Relaxed surfaces of NaAuS (Ccc2)

Miller indices refer to the conventional cell with roughly a = 14.6 Å, b = 10.4 Å, c = 7.0 Å. A slab's termination, or an adsorbate's site, needn't be the most stable one. Unless it was free, the lattice is the bulk crystal's, which may come from another functional.

A (100) slab (16 Au, 16 Na and 16 S atoms), relaxed in PBEsol:
48
Lattice="6.9636 0 0 0 10.7264 0 0 0 29.4542" pbc="T T F"
Na 0.818 1.228 8.32
Na 4.887 5.13 8.445
Na 3.992 9.485 8.395
S 6.588 9.623 9.034
S 0.152 3.811 9.129
S 3.325 1.225 9.259
S 3.315 6.987 9.31
Au 1.408 8.236 9.271
Au 5.26 2.45 9.397
Au 6.632 0.152 10.981
Au 0.013 5.181 10.977
Na 1.808 2.608 11.14
Na 5.284 8.099 11.089
Au 3.154 5.645 11.169
Au 3.377 10.66 11.173
Au 4.941 2.749 12.781
S 6.761 6.526 12.838
Au 1.605 7.946 12.782
S 6.779 1.363 12.933
S 3.175 4.208 12.977
S 3.426 9.333 13.043
Na 0.55 3.935 13.841
Na 4.208 6.757 13.922
Na 1.612 0.021 14.659
Na 5.094 0.021 14.795
Na 0.726 6.757 15.532
Na 4.032 3.935 15.613
S 6.908 9.333 16.411
S 3.297 1.363 16.521
S 6.656 4.208 16.477
S 3.279 6.526 16.616
Au 1.459 2.749 16.673
Au 5.087 7.946 16.672
Na 5.29 2.608 18.314
Au 6.635 5.645 18.285
Au 6.858 10.66 18.281
Na 1.802 8.099 18.365
Au 3.15 0.152 18.473
Au 3.495 5.181 18.477
Au 1.778 2.45 20.057
S 6.797 6.987 20.144
S 6.807 1.225 20.195
Au 4.89 8.236 20.183
S 3.634 3.811 20.326
S 3.107 9.623 20.421
Na 1.405 5.13 21.009
Na 4.3 1.228 21.134
Na 0.51 9.485 21.059

A (100) slab (16 Au, 16 Na and 16 S atoms), relaxed in PBEsol with the first 18 atoms held:
48
Lattice="6.9636 0 0 0 10.7264 0 0 0 28.5784" pbc="T T F"
Au 5.013 2.712 12.795
Au 1.532 8.014 12.795
S 3.226 4.145 12.944
S 6.708 6.581 12.944
S 6.885 1.382 12.972
S 3.403 9.345 12.972
Na 0.612 3.974 13.851
Na 4.094 6.752 13.851
Na 1.654 0 14.727
Na 5.135 0 14.727
Na 4.094 3.974 15.603
Na 0.612 6.752 15.603
S 3.403 1.382 16.482
S 6.708 4.145 16.51
S 3.226 6.581 16.51
S 6.885 9.345 16.482
Au 1.532 2.712 16.66
Au 5.013 8.014 16.66
Na 0.71 1.148 8.403
Na 4.192 9.579 8.403
Na 2.824 4.203 8.488
Na 6.306 6.523 8.488
S 3.328 1.315 9.196
S 0.144 3.946 9.159
S 3.625 6.78 9.159
S 6.81 9.411 9.196
Au 5.233 2.609 9.331
Au 1.751 8.118 9.331
Au 6.811 0.05 11.095
Au 6.944 5.24 11.085
Au 3.462 5.487 11.085
Au 3.329 10.676 11.095
Na 1.772 2.562 11.251
Na 5.254 8.164 11.251
Au 3.289 5.162 18.333
Au 6.771 5.564 18.333
Au 3.268 0.086 18.375
Au 6.75 10.64 18.375
Na 5.283 2.712 18.47
Na 1.801 8.014 18.47
Au 1.542 2.538 20.056
Au 5.024 8.188 20.056
S 3.369 3.887 20.21
S 6.85 6.839 20.21
S 6.696 1.156 20.306
S 3.215 9.571 20.306
Na 4.091 1.332 21.138
Na 0.609 9.395 21.138
